Relaxed surfaces of MnAl2O4 (Fd-3m)

Miller indices refer to the conventional cell with roughly a = 8.2 Å. A slab's termination, or an adsorbate's site, needn't be the most stable one. Unless it was free, the lattice is the bulk crystal's, which may come from another functional.

A (100) slab with CO added as an adsorbate (16 Al, 1 C, 8 Mn and 33 O atoms), relaxed in r2SCAN with the first 29 atoms held:
58
Lattice="8.1892 0 0 0 8.1892 0 0 0 22.4692" pbc="T T F"
Mn 1.751 7.874 6.383
O 1.817 2.04 6.74
O 4.09 7.958 6.738
O 0.233 3.846 6.773
O 5.897 6.373 6.774
O 2.169 6.003 6.939
O 8.065 0.11 6.954
O 6.276 1.825 7.004
Al 8.139 2.065 7.038
Al 2.034 3.985 7.021
O 3.881 4.221 7.009
Al 4.113 6.083 7.035
Al 6.021 8.172 7.024
Mn 7.161 5.109 7.665
Mn 3.16 1.113 7.907
O 6.263 0.12 8.857
O 8.023 1.86 8.872
Al 6.128 2.067 8.901
Al 4.106 4.087 8.913
O 2.167 4.212 8.851
O 3.912 5.981 8.863
Al 8.173 8.131 8.92
O 6.018 3.97 9.035
Al 2.013 6.106 8.972
O 0.117 6.237 9.038
O 1.911 8.033 8.993
O 4.246 2.198 9.101
Mn 0.98 3.069 9.955
Mn 5.075 7.157 9.958
O 0.137 8.041 10.835
O 6.012 2.186 10.884
O 4.214 3.984 10.871
Al 6.111 4.105 10.935
O 1.916 6.263 10.88
O 3.93 0.171 11.042
Al 4.093 2.09 10.987
O 8.012 4.243 11.049
Al 0.005 6.144 11.003
Al 2.026 8.164 11.016
O 2.178 1.915 11.055
O 6.262 6.003 11.059
Mn 7.209 0.968 12.031
Mn 3.065 5.115 12.224
O 2.209 0.217 12.922
O 4.006 1.93 12.944
Al 1.937 2.053 12.881
Al 0.034 4.124 12.87
O 7.968 5.975 12.917
Al 6.127 6.229 12.883
Al 4.062 8.143 12.867
O 6.255 4.188 12.953
O 1.825 3.853 13.143
O 4.323 6.355 13.144
O 0.046 2.257 13.168
O 5.922 8.128 13.162
Mn 5.754 2.442 13.705
C 6.489 1.671 15.546
O 7.004 1.135 16.393

A (100) slab (16 Al, 8 Mn and 32 O atoms), relaxed in r2SCAN with the first 29 atoms held:
56
Lattice="8.1892 0 0 0 8.1892 0 0 0 22.4692" pbc="T T F"
Mn 1.751 7.874 6.383
O 1.817 2.04 6.74
O 4.09 7.958 6.738
O 0.233 3.846 6.773
O 5.897 6.373 6.774
O 2.169 6.003 6.939
O 8.065 0.11 6.954
O 6.276 1.825 7.004
Al 8.139 2.065 7.038
Al 2.034 3.985 7.021
O 3.881 4.221 7.009
Al 4.113 6.083 7.035
Al 6.021 8.172 7.024
Mn 7.161 5.109 7.665
Mn 3.16 1.113 7.907
O 6.263 0.12 8.857
O 8.023 1.86 8.872
Al 6.128 2.067 8.901
Al 4.106 4.087 8.913
O 2.167 4.212 8.851
O 3.912 5.981 8.863
Al 8.173 8.131 8.92
O 6.018 3.97 9.035
Al 2.013 6.106 8.972
O 0.117 6.237 9.038
O 1.911 8.033 8.993
O 4.246 2.198 9.101
Mn 0.98 3.069 9.955
Mn 5.075 7.157 9.958
O 0.151 8.028 10.812
O 6.007 2.192 10.918
O 4.212 3.987 10.875
Al 6.109 4.119 10.938
O 1.924 6.255 10.878
O 3.929 0.176 11.042
Al 4.079 2.093 10.992
O 8.007 4.244 11.049
Al 0.012 6.139 11.001
Al 2.033 8.159 11.013
O 2.169 1.916 11.058
O 6.262 6.013 11.062
Mn 7.252 0.925 12.004
Mn 3.068 5.114 12.248
O 2.183 0.213 12.911
Al 1.926 2.053 12.889
Al 0.019 4.142 12.879
O 7.975 6.003 12.905
Al 6.129 6.24 12.892
Al 4.047 8.16 12.876
O 3.976 1.923 12.959
O 6.265 4.222 12.975
O 1.804 3.851 13.142
O 4.327 6.378 13.144
O 8.183 2.268 13.175
O 5.913 8.182 13.171
Mn 5.847 2.354 13.529

A (100) slab (16 Al, 8 Mn and 32 O atoms), relaxed in HSE06+D4 with the first 29 atoms held:
56
Lattice="8.1892 0 0 0 8.1892 0 0 0 22.4692" pbc="T T F"
Mn 1.751 7.874 6.383
O 1.817 2.04 6.74
O 4.09 7.958 6.738
O 0.233 3.846 6.773
O 5.897 6.373 6.774
O 2.169 6.003 6.939
O 8.065 0.11 6.954
O 6.276 1.825 7.004
Al 8.139 2.065 7.038
Al 2.034 3.985 7.021
O 3.881 4.221 7.009
Al 4.113 6.083 7.035
Al 6.021 8.172 7.024
Mn 7.161 5.109 7.665
Mn 3.16 1.113 7.907
O 6.263 0.12 8.857
O 8.023 1.86 8.872
Al 6.128 2.067 8.901
Al 4.106 4.087 8.913
O 2.167 4.212 8.851
O 3.912 5.981 8.863
Al 8.173 8.131 8.92
O 6.018 3.97 9.035
Al 2.013 6.106 8.972
O 0.117 6.237 9.038
O 1.911 8.033 8.993
O 4.246 2.198 9.101
Mn 0.98 3.069 9.955
Mn 5.075 7.157 9.958
O 0.162 8.017 10.79
O 6.001 2.197 10.913
O 4.213 3.987 10.861
Al 6.105 4.121 10.923
O 1.924 6.254 10.863
O 3.923 0.183 11.014
O 2.169 1.909 11.029
Al 4.076 2.097 10.973
O 8 4.249 11.024
O 6.268 6.012 11.036
Al 0.013 6.136 10.978
Al 2.034 8.156 10.987
Mn 7.264 0.911 11.959
Mn 3.065 5.115 12.218
Al 1.918 2.052 12.848
Al 0.012 4.144 12.841
Al 4.042 8.166 12.836
O 2.18 0.214 12.877
O 3.961 1.927 12.927
O 6.261 4.231 12.943
O 7.972 6.005 12.873
Al 6.128 6.247 12.852
O 5.904 0.005 13.131
O 8.174 2.273 13.133
O 1.793 3.846 13.098
O 4.331 6.387 13.098
Mn 5.831 2.364 13.488

A (100) slab with CO added as an adsorbate (16 Al, 1 C, 8 Mn and 33 O atoms), relaxed in HSE06+D4 with the first 29 atoms held:
58
Lattice="8.1892 0 0 0 8.1892 0 0 0 22.4692" pbc="T T F"
Mn 1.751 7.874 6.383
O 1.817 2.04 6.74
O 4.09 7.958 6.738
O 0.233 3.846 6.773
O 5.897 6.373 6.774
O 2.169 6.003 6.939
O 8.065 0.11 6.954
O 6.276 1.825 7.004
Al 8.139 2.065 7.038
Al 2.034 3.985 7.021
O 3.881 4.221 7.009
Al 4.113 6.083 7.035
Al 6.021 8.172 7.024
Mn 7.161 5.109 7.665
Mn 3.16 1.113 7.907
O 6.263 0.12 8.857
O 8.023 1.86 8.872
Al 6.128 2.067 8.901
Al 4.106 4.087 8.913
O 2.167 4.212 8.851
O 3.912 5.981 8.863
Al 8.173 8.131 8.92
O 6.018 3.97 9.035
Al 2.013 6.106 8.972
O 0.117 6.237 9.038
O 1.911 8.033 8.993
O 4.246 2.198 9.101
Mn 0.98 3.069 9.955
Mn 5.075 7.157 9.958
O 0.149 8.029 10.804
O 6.005 2.194 10.895
O 4.214 3.985 10.859
Al 6.109 4.112 10.92
O 1.918 6.26 10.862
O 3.925 0.179 11.015
O 2.176 1.909 11.026
Al 4.086 2.093 10.97
O 8.005 4.248 11.024
O 6.267 6.005 11.033
Al 0.008 6.142 10.979
Al 2.028 8.162 10.987
Mn 7.234 0.942 11.987
Mn 3.062 5.117 12.199
Al 1.932 2.054 12.843
Al 0.028 4.134 12.835
Al 6.126 6.234 12.847
Al 4.051 8.148 12.831
O 2.194 0.214 12.884
O 3.97 1.927 12.922
O 6.259 4.223 12.934
O 7.971 5.99 12.882
O 0.033 2.267 13.132
O 1.813 3.852 13.103
O 4.324 6.366 13.104
O 5.91 8.143 13.129
Mn 5.749 2.446 13.615
C 6.667 1.488 15.412
O 7.26 0.878 16.138
